Relaxed structures: F-43m BeSe(110) on Pnma GdAlO3(001)

2 cells of BeSe(110) on 1 of GdAlO3(001), with [001] along [100]; the film is strained by +2.4% and +1.5% in the plane and −0.7% along its normal. The learned potential PET-MAD placed the film on the substrate, for up to three pairs of terminations. DFT then relaxed up to 6 Å on each side of the interface, with the rest of the substrate held and the rest of the film rigid, and the same atoms of each slab alone.

The interface (14 Al, 20 Be, 14 Gd, 42 O and 20 Se atoms), relaxed in r2SCAN+rVV10:
110
Lattice="5.2782 0 0 0 7.4027 0 0 0 50.4" pbc="T T F"
O 1.695 0.127 7.547
O 1.694 3.576 7.546
O 5.275 5.552 8.09
Gd 2.411 5.554 8.347
Gd 2.723 1.854 8.381
Al 0.14 3.751 8.516
Al 0.14 7.353 8.517
O 5.061 1.851 8.592
O 3.755 3.978 9.476
O 3.757 7.125 9.478
O 1.065 3.982 10.064
O 1.066 7.119 10.063
O 2.49 1.85 10.595
Al 2.64 0.002 11.023
Al 2.64 3.698 11.024
Gd 4.994 5.552 10.956
Gd 0.226 1.851 11.091
O 2.766 5.551 11.448
O 4.163 0.331 12.113
O 4.163 3.369 12.113
O 1.548 0.32 12.556
O 1.548 3.381 12.557
O 0.082 5.552 13.221
Al 0 0 13.618
Gd 2.854 1.851 13.568
Al 0 3.701 13.618
Gd 2.424 5.552 13.667
O 5.196 1.851 14.015
O 3.769 4.001 14.736
O 3.769 7.103 14.736
O 1.13 4.001 15.107
O 1.13 7.103 15.107
O 2.557 1.851 15.828
Al 2.639 0 16.225
Al 2.639 3.701 16.225
Gd 5.063 5.552 16.175
Gd 0.215 1.851 16.275
O 2.721 5.552 16.622
O 4.148 0.3 17.343
O 4.148 3.401 17.343
O 1.509 0.3 17.714
O 1.509 3.401 17.714
O 0.082 5.552 18.435
Al 0 0 18.832
Gd 2.854 1.851 18.782
Al 0 3.701 18.832
Gd 2.424 5.552 18.882
O 5.196 1.851 19.229
O 3.751 3.983 19.905
O 3.751 7.121 19.905
O 1.123 3.962 20.339
O 1.123 7.142 20.339
O 2.563 1.851 21.119
Al 2.653 3.715 21.422
Gd 5.072 5.552 21.367
Al 2.653 7.389 21.422
Gd 0.244 1.851 21.529
O 2.709 5.552 21.726
O 4.201 0.166 22.452
O 4.201 3.535 22.452
O 1.612 0.2 23.049
O 1.612 3.502 23.049
O 0.145 5.552 23.708
Al 5.26 3.687 23.95
Al 5.26 0.014 23.95
Gd 2.691 5.552 24.017
Gd 2.923 1.851 24.071
O 5.234 1.851 24.078
O 3.846 3.84 25.09
O 3.846 7.264 25.09
Be 3.275 3.762 26.548
Be 3.275 7.342 26.548
Se 1.962 1.851 26.678
Se 1.815 5.552 26.675
Be 0.575 1.851 28.428
Se 4.567 3.704 28.392
Se 4.567 7.4 28.392
Be 0.548 5.552 28.474
Be 3.226 0.005 30.199
Se 1.917 1.851 30.216
Be 3.226 3.697 30.199
Se 1.927 5.552 30.223
Se 4.556 0.001 32.01
Be 0.586 1.85 32.01
Se 4.556 3.702 32.01
Be 0.586 5.551 32.01
Be 3.225 -0.001 33.82
Se 1.917 1.851 33.82
Be 3.225 3.701 33.82
Se 1.917 5.553 33.82
Se 4.556 0.001 35.629
Be 0.586 1.85 35.629
Se 4.556 3.702 35.629
Be 0.586 5.551 35.629
Be 3.225 -0.001 37.439
Se 1.917 1.851 37.438
Be 3.225 3.701 37.439
Se 1.917 5.553 37.438
Be 0.58 1.85 39.224
Se 4.547 3.7 39.24
Be 0.58 5.551 39.224
Se 4.547 7.402 39.24
Se 1.922 1.849 41.045
Se 1.922 5.55 41.045
Be 3.232 3.699 41.091
Be 3.232 7.401 41.091
Be 0.211 1.847 42.398
Be 0.211 5.548 42.398
Se 4.489 3.697 42.929
Se 4.489 7.399 42.929

The strained slab of F-43m BeSe(110) alone (20 Be and 20 Se atoms), relaxed in r2SCAN+rVV10:
40
Lattice="5.2782 0 0 0 7.4027 0 0 0 30.24" pbc="T T F"
Se 1.903 1.852 6.907
Se 1.903 5.554 6.907
Be 2.912 0.002 7.435
Be 2.912 3.703 7.435
Be 0.635 1.853 8.74
Be 0.635 5.554 8.74
Se 4.606 0.002 8.795
Se 4.606 3.703 8.795
Be 3.265 0.002 10.618
Se 1.948 1.853 10.598
Be 3.265 3.704 10.618
Se 1.948 5.554 10.598
Se 4.599 0.003 12.407
Be 0.63 1.852 12.407
Se 4.599 3.704 12.407
Be 0.63 5.553 12.407
Be 3.269 0.002 14.216
Se 1.96 1.853 14.216
Be 3.269 3.703 14.216
Se 1.96 5.555 14.216
Se 4.599 0.003 16.025
Be 0.63 1.852 16.025
Se 4.599 3.704 16.025
Be 0.63 5.553 16.025
Be 3.269 0.002 17.835
Se 1.96 1.853 17.835
Be 3.269 3.703 17.835
Se 1.96 5.555 17.835
Se 4.59 0.001 19.636
Be 0.623 1.852 19.621
Se 4.59 3.703 19.636
Be 0.623 5.553 19.621
Se 1.966 1.851 21.442
Se 1.966 5.552 21.442
Be 3.276 0 21.487
Be 3.276 3.702 21.487
Be 0.254 1.849 22.795
Be 0.254 5.551 22.795
Se 4.533 3.7 23.325
Se 4.533 7.401 23.325

The interface (14 Al, 20 Be, 14 Gd, 42 O and 20 Se atoms), relaxed in r2SCAN+rVV10:
110
Lattice="5.2782 0 0 0 7.4027 0 0 0 50.4" pbc="T T F"
O 3.378 0.113 7.47
O 1.691 3.63 7.541
O 0.135 5.649 8.059
Gd 2.731 1.985 8.438
Gd 2.456 5.678 8.378
Al 0.186 3.82 8.531
Al 4.938 7.352 8.5
O 5.171 1.842 8.664
O 3.771 4.01 9.418
O 1.198 7.168 9.846
O 3.861 6.978 9.854
O 1.074 3.962 10.111
O 2.558 1.867 10.666
Gd 0.225 1.841 11.109
Al 2.645 3.71 11.101
Gd 5.085 5.562 11.06
Al 2.641 7.399 11.109
O 2.719 5.529 11.552
O 4.194 3.397 12.148
O 4.126 0.362 12.261
O 1.488 0.312 12.553
O 1.554 3.372 12.629
O 0.082 5.552 13.297
Gd 2.854 1.851 13.645
Al 0 0 13.694
Al 0 3.701 13.694
Gd 2.424 5.552 13.744
O 5.196 1.851 14.091
O 3.769 4.001 14.812
O 3.769 7.103 14.812
O 1.13 4.001 15.183
O 1.13 7.103 15.183
O 2.557 1.851 15.905
Al 2.639 0 16.301
Al 2.639 3.701 16.301
Gd 5.063 5.552 16.252
Gd 0.215 1.851 16.351
O 2.721 5.552 16.698
O 4.148 0.3 17.419
O 4.148 3.401 17.419
O 1.509 0.3 17.791
O 1.509 3.401 17.791
O 0.082 5.552 18.512
Al 0 0 18.909
Gd 2.854 1.851 18.859
Al 0 3.701 18.909
Gd 2.424 5.552 18.958
O 5.196 1.851 19.305
O 3.752 3.985 19.982
O 3.752 7.119 19.982
O 1.124 3.962 20.415
O 1.124 7.142 20.415
O 2.563 1.851 21.193
Gd 5.073 5.552 21.439
Al 2.655 3.716 21.498
Al 2.655 7.389 21.498
Gd 0.245 1.851 21.602
O 2.711 5.552 21.805
O 4.202 0.169 22.527
O 4.202 3.532 22.527
O 1.615 0.2 23.124
O 1.615 3.501 23.124
O 0.151 5.552 23.78
Al 5.263 0.015 24.024
Al 5.263 3.687 24.024
Gd 2.928 1.85 24.141
Gd 2.687 5.552 24.089
O 5.237 1.851 24.155
O 3.85 3.841 25.163
O 3.85 7.263 25.163
Be 3.279 3.762 26.62
Be 3.28 7.342 26.62
Se 1.82 5.552 26.749
Se 1.968 1.85 26.75
Be 0.582 1.851 28.498
Se 4.573 3.704 28.464
Be 0.554 5.551 28.546
Se 4.575 7.399 28.464
Be 3.234 0.004 30.27
Se 1.923 1.849 30.287
Be 3.233 3.696 30.271
Se 1.934 5.552 30.295
Se 4.564 0 32.082
Be 0.595 1.849 32.082
Se 4.564 3.701 32.082
Be 0.595 5.551 32.082
Se 1.925 1.851 33.891
Be 3.234 3.7 33.891
Se 1.925 5.552 33.891
Be 3.234 7.402 33.891
Se 4.564 0 35.701
Be 0.595 1.849 35.701
Se 4.564 3.701 35.701
Be 0.595 5.551 35.701
Se 1.925 1.851 37.51
Be 3.234 3.7 37.51
Se 1.925 5.552 37.51
Be 3.234 7.402 37.51
Be 0.588 1.849 39.296
Se 4.555 3.7 39.311
Be 0.588 5.551 39.296
Se 4.555 7.401 39.311
Se 1.931 1.848 41.117
Se 1.931 5.549 41.117
Be 3.24 3.699 41.162
Be 3.24 7.4 41.162
Be 0.219 1.847 42.47
Be 0.219 5.548 42.47
Se 4.497 3.697 43.001
Se 4.497 7.398 43.001
